Relaxed structures: P63/mmc AgCoO2(10-10) on Pm-3m BaSnO3(110)

2 cells of AgCoO2(10-10) on 3 of BaSnO3(110), with [1-210] along [1-10]; the film is strained by +2.2% and +1.0% in the plane and −0.8% along its normal. The learned potential PET-MAD placed the film on the substrate, for up to three pairs of terminations. DFT then relaxed up to 6 Å on each side of the interface, with the rest of the substrate held and the rest of the film rigid, and the same atoms of each slab alone.

The interface (36 Ag, 21 Ba, 36 Co, 135 O and 21 Sn atoms), relaxed in r2SCAN+rVV10:
249
Lattice="0 5.8312 0 -12.3698 0 0 0 0 56" pbc="T T F"
O -10.307 4.471 6.851
O -6.184 4.471 6.851
O -2.061 4.471 6.851
Ba -8.245 5.684 7.86
Ba -4.122 5.684 7.86
Ba 0.001 5.684 7.86
O -8.245 2.621 8.004
O -4.122 2.621 8.004
O 0.001 2.621 8.004
Sn -10.307 2.974 8.101
Sn -6.183 2.974 8.101
Sn -2.06 2.974 8.101
O -10.308 1.304 9.299
O -6.185 1.304 9.299
O -2.061 1.304 9.299
O -10.312 4.23 9.672
O -6.188 4.23 9.672
O -2.065 4.23 9.672
O -8.247 0.017 10.931
O -4.124 0.017 10.931
O -0.001 0.017 10.931
Sn -10.309 5.826 10.935
Sn -6.185 5.826 10.935
Sn -2.062 5.826 10.935
Ba -8.249 2.889 10.981
Ba -4.126 2.889 10.981
Ba -0.003 2.889 10.981
O -10.308 1.458 12.404
O -6.185 1.458 12.404
O -2.062 1.458 12.404
O -10.308 4.373 12.404
O -6.185 4.373 12.404
O -2.062 4.373 12.404
Ba -8.246 0 13.861
Ba -4.123 0 13.861
Ba 0 0 13.861
Sn -10.308 2.916 13.861
O -8.246 2.916 13.861
Sn -6.185 2.916 13.861
O -4.123 2.916 13.861
Sn -2.062 2.916 13.861
O 0 2.916 13.861
O -10.308 1.458 15.319
O -6.185 1.458 15.319
O -2.062 1.458 15.319
O -10.308 4.373 15.319
O -6.185 4.373 15.319
O -2.062 4.373 15.319
Sn -10.308 0 16.777
O -8.246 0 16.777
Sn -6.185 0 16.777
O -4.123 0 16.777
Sn -2.062 0 16.777
O 0 0 16.777
Ba -8.246 2.916 16.777
Ba -4.123 2.916 16.777
Ba 0 2.916 16.777
O -10.308 1.458 18.235
O -6.185 1.458 18.235
O -2.062 1.458 18.235
O -10.308 4.373 18.235
O -6.185 4.373 18.235
O -2.062 4.373 18.235
Ba -8.246 0 19.693
Ba -4.123 0 19.693
Ba 0 0 19.693
Sn -10.308 2.916 19.693
O -8.246 2.916 19.693
Sn -6.185 2.916 19.693
O -4.123 2.916 19.693
Sn -2.062 2.916 19.693
O 0 2.916 19.693
O -10.308 1.458 21.15
O -6.185 1.458 21.15
O -2.062 1.458 21.15
O -10.308 4.373 21.15
O -6.185 4.373 21.15
O -2.062 4.373 21.15
Ba -8.208 2.902 22.545
Ba -0.037 2.902 22.545
O -8.215 0.01 22.613
Sn -6.161 0.001 22.632
O -4.122 0.011 22.56
Sn -2.084 0.002 22.632
O -0.03 0.01 22.613
Ba -4.122 2.89 22.636
Sn -10.307 5.814 22.588
O -10.308 4.18 23.758
O -6.053 4.36 24.088
O -2.191 4.361 24.089
O -10.307 1.24 24.213
O -6.066 1.369 24.235
O -2.177 1.37 24.234
O -8.223 2.783 25.242
O -0.02 2.782 25.243
Sn -10.307 2.938 25.321
Ba -8.205 5.749 25.534
Ba -0.036 5.748 25.535
Sn -6.203 2.971 25.571
Sn -2.039 2.971 25.571
O -4.121 2.697 25.73
Ba -4.121 5.729 25.718
O -10.305 4.533 26.448
O -6.192 4.341 27.05
O -2.043 4.338 27.054
Ag -10.298 2.791 28.126
O -8.165 2.765 28.106
O -0.062 2.764 28.109
O -8.2 5.825 28.125
O -0.029 5.824 28.125
Ag -10.3 0.004 28.231
Co -7.207 4.28 28.709
Co -1.02 4.279 28.712
Co -7.268 1.392 28.876
Co -0.958 1.391 28.879
O -6.213 2.846 29.547
Ag -4.112 2.835 29.454
Ag -4.113 5.742 29.526
O -2.011 2.846 29.552
O -6.212 5.737 29.551
O -2.013 5.737 29.555
O -8.117 4.286 30.407
O -0.106 4.285 30.407
Ag -10.296 1.396 30.518
O -8.108 1.372 30.486
O -0.115 1.371 30.488
Ag -10.296 4.282 30.482
Co -7.166 2.84 31.221
Co -1.056 2.839 31.224
Co -7.167 5.736 31.219
Co -1.056 5.735 31.222
O -6.22 1.372 32.036
Ag -4.111 1.375 32.002
O -2.001 1.371 32.039
O -6.227 4.288 32.03
Ag -4.111 4.277 31.997
O -1.995 4.287 32.033
Ag -10.295 2.834 32.888
O -8.153 2.832 32.853
O -0.068 2.833 32.856
Ag -10.296 5.74 32.881
O -8.154 5.744 32.853
O -0.067 5.744 32.856
Co -7.203 1.372 33.661
Co -1.018 1.374 33.664
Co -7.203 4.288 33.661
Co -1.018 4.29 33.664
O -6.248 2.837 34.467
Ag -4.111 2.818 34.473
O -1.975 2.823 34.469
Ag -4.111 5.734 34.473
O -1.975 5.738 34.469
O -6.248 5.752 34.467
Ag -10.296 1.359 35.303
O -8.161 1.367 35.306
O -0.063 1.382 35.309
Ag -10.296 4.274 35.303
O -8.161 4.282 35.306
O -0.063 4.298 35.309
Co -7.203 2.83 36.112
Co -1.018 2.832 36.115
Co -7.203 5.746 36.112
Co -1.018 5.747 36.115
O -6.248 1.379 36.918
Ag -4.111 1.361 36.923
O -1.975 1.365 36.919
O -6.248 4.295 36.918
Ag -4.111 4.276 36.923
O -1.975 4.28 36.919
Ag -10.296 2.817 37.754
O -8.161 2.824 37.757
O -0.063 2.84 37.76
Ag -10.296 5.732 37.754
O -8.161 5.74 37.757
O -0.063 5.756 37.76
Co -7.203 1.372 38.563
Co -1.018 1.374 38.566
Co -7.203 4.288 38.563
Co -1.018 4.29 38.566
O -6.248 2.837 39.369
Ag -4.111 2.818 39.374
O -1.975 2.823 39.37
Ag -4.111 5.734 39.374
O -1.975 5.738 39.37
O -6.248 5.752 39.369
Ag -10.296 1.359 40.204
O -8.161 1.367 40.208
O -0.063 1.382 40.211
Ag -10.296 4.274 40.204
O -8.161 4.282 40.208
O -0.063 4.298 40.211
Co -7.203 2.83 41.013
Co -1.018 2.832 41.017
Co -7.203 5.746 41.013
Co -1.018 5.747 41.017
O -6.248 1.379 41.819
Ag -4.111 1.361 41.825
O -1.975 1.365 41.821
O -6.248 4.295 41.819
Ag -4.111 4.276 41.825
O -1.975 4.28 41.821
Ag -10.296 2.817 42.655
O -8.161 2.824 42.659
O -0.063 2.84 42.662
Ag -10.296 5.732 42.655
O -8.161 5.74 42.659
O -0.063 5.756 42.662
Co -7.203 1.372 43.464
Co -1.018 1.374 43.467
Co -7.203 4.288 43.464
Co -1.018 4.29 43.467
O -6.26 2.829 44.271
Ag -4.11 2.824 44.281
O -1.961 2.832 44.274
O -6.26 5.745 44.271
Ag -4.11 5.74 44.281
O -1.961 5.747 44.274
Ag -10.295 1.367 45.132
O -8.174 1.371 45.1
O -0.047 1.374 45.102
Ag -10.295 4.283 45.132
O -8.174 4.287 45.1
O -0.047 4.29 45.102
Co -7.237 2.829 45.9
Co -0.985 2.832 45.903
Co -7.237 5.745 45.9
Co -0.985 5.747 45.903
O -6.282 1.371 46.663
Ag -4.111 1.367 46.721
O -1.942 1.374 46.664
O -6.282 4.287 46.663
Ag -4.111 4.283 46.721
O -1.942 4.29 46.664
Ag -10.296 2.827 47.616
O -8.155 2.83 47.596
O -0.068 2.83 47.599
Ag -10.296 5.742 47.616
O -8.155 5.745 47.596
O -0.068 5.745 47.599
Co -7.069 1.371 48.31
Co -1.152 1.371 48.314
Co -7.069 4.287 48.31
Co -1.152 4.287 48.314
O -6.193 2.828 49.065
Ag -4.109 2.83 49.147
O -2.026 2.828 49.071
O -6.193 5.744 49.065
Ag -4.109 5.745 49.147
O -2.026 5.744 49.071

The strained slab of P63/mmc AgCoO2(10-10) alone (36 Ag, 36 Co and 72 O atoms), relaxed in r2SCAN+rVV10:
144
Lattice="0 5.8312 0 -12.3698 0 0 0 0 34.56" pbc="T T F"
Ag -10.29 2.825 6.677
Ag -10.29 5.741 6.677
O -12.368 2.825 6.795
O -8.212 2.825 6.793
O -12.368 5.741 6.795
O -8.212 5.74 6.792
Co -7.326 1.367 7.545
Co -0.885 1.367 7.548
Co -7.326 4.283 7.545
Co -0.885 4.283 7.548
Ag -4.106 2.824 8.249
Ag -4.106 5.739 8.249
O -6.24 2.825 8.251
O -1.972 2.825 8.253
O -6.239 5.741 8.251
O -1.971 5.741 8.253
Ag -10.291 1.366 9.092
Ag -10.291 4.281 9.092
O -8.127 1.367 9.181
O -0.086 1.368 9.185
O -8.126 4.283 9.182
O -0.085 4.283 9.184
Co -7.168 2.825 9.942
Co -1.043 2.826 9.945
Co -7.168 5.742 9.942
Co -1.043 5.741 9.945
O -6.221 1.368 10.747
Ag -4.106 1.364 10.727
O -1.99 1.367 10.749
O -6.221 4.284 10.746
Ag -4.106 4.28 10.727
O -1.991 4.283 10.749
Ag -10.291 2.822 11.552
O -8.15 2.826 11.572
O -0.063 2.826 11.575
Ag -10.291 5.737 11.552
O -8.15 5.741 11.572
O -0.063 5.742 11.575
Co -7.199 1.368 12.377
Co -1.014 1.37 12.38
Co -7.199 4.284 12.377
Co -1.014 4.285 12.38
O -6.244 2.833 13.183
Ag -4.107 2.814 13.189
O -1.971 2.818 13.185
O -6.244 5.748 13.183
Ag -4.107 5.73 13.189
O -1.971 5.734 13.185
Ag -10.292 1.355 14.019
O -8.156 1.362 14.022
O -0.059 1.378 14.025
Ag -10.292 4.27 14.019
O -8.156 4.278 14.022
O -0.059 4.294 14.025
Co -7.199 2.826 14.828
Co -1.014 2.828 14.831
Co -7.199 5.742 14.828
Co -1.014 5.743 14.831
O -6.244 1.375 15.634
Ag -4.107 1.356 15.64
O -1.971 1.361 15.636
O -6.244 4.29 15.634
Ag -4.107 4.272 15.64
O -1.971 4.276 15.636
Ag -10.292 2.812 16.47
O -8.156 2.82 16.473
O -0.059 2.836 16.476
Ag -10.292 5.728 16.47
O -8.156 5.736 16.473
O -0.059 5.752 16.476
Co -7.199 1.368 17.279
Co -1.014 1.37 17.282
Co -7.199 4.284 17.279
Co -1.014 4.285 17.282
O -6.244 2.833 18.085
Ag -4.107 2.814 18.09
O -1.971 2.818 18.086
O -6.244 5.748 18.085
Ag -4.107 5.73 18.09
O -1.971 5.734 18.086
Ag -10.292 1.355 18.92
O -8.156 1.362 18.924
O -0.059 1.378 18.927
Ag -10.292 4.27 18.92
O -8.156 4.278 18.924
O -0.059 4.294 18.927
Co -7.199 2.826 19.73
Co -1.014 2.828 19.733
Co -7.199 5.742 19.73
Co -1.014 5.743 19.733
O -6.244 1.375 20.535
Ag -4.107 1.356 20.541
O -1.971 1.361 20.537
O -6.244 4.29 20.535
Ag -4.107 4.272 20.541
O -1.971 4.276 20.537
Ag -10.292 2.812 21.371
O -8.156 2.82 21.375
O -0.059 2.836 21.378
Ag -10.292 5.728 21.371
O -8.156 5.736 21.375
O -0.059 5.752 21.378
Co -7.199 1.368 22.18
Co -1.014 1.37 22.183
Co -7.199 4.284 22.18
Co -1.014 4.285 22.183
O -6.256 2.825 22.987
Ag -4.106 2.82 22.997
O -1.957 2.827 22.99
O -6.256 5.74 22.987
Ag -4.106 5.735 22.997
O -1.957 5.743 22.99
Ag -10.291 1.363 23.848
O -8.17 1.367 23.816
O -0.043 1.37 23.818
Ag -10.291 4.278 23.848
O -8.17 4.283 23.816
O -0.043 4.285 23.818
Co -7.233 2.825 24.616
Co -0.981 2.828 24.619
Co -7.233 5.741 24.616
Co -0.981 5.743 24.619
O -6.278 1.367 25.379
Ag -4.106 1.363 25.437
O -1.938 1.37 25.38
O -6.278 4.283 25.379
Ag -4.106 4.278 25.437
O -1.938 4.285 25.38
Ag -10.292 2.822 26.332
O -8.15 2.825 26.312
O -0.064 2.825 26.316
Ag -10.292 5.738 26.332
O -8.15 5.741 26.312
O -0.064 5.741 26.316
Co -7.065 1.367 27.026
Co -1.148 1.367 27.03
Co -7.065 4.283 27.026
Co -1.148 4.282 27.03
O -6.189 2.824 27.781
O -2.022 2.824 27.787
O -6.189 5.739 27.781
O -2.022 5.739 27.787
Ag -4.105 2.825 27.863
Ag -4.105 5.741 27.863
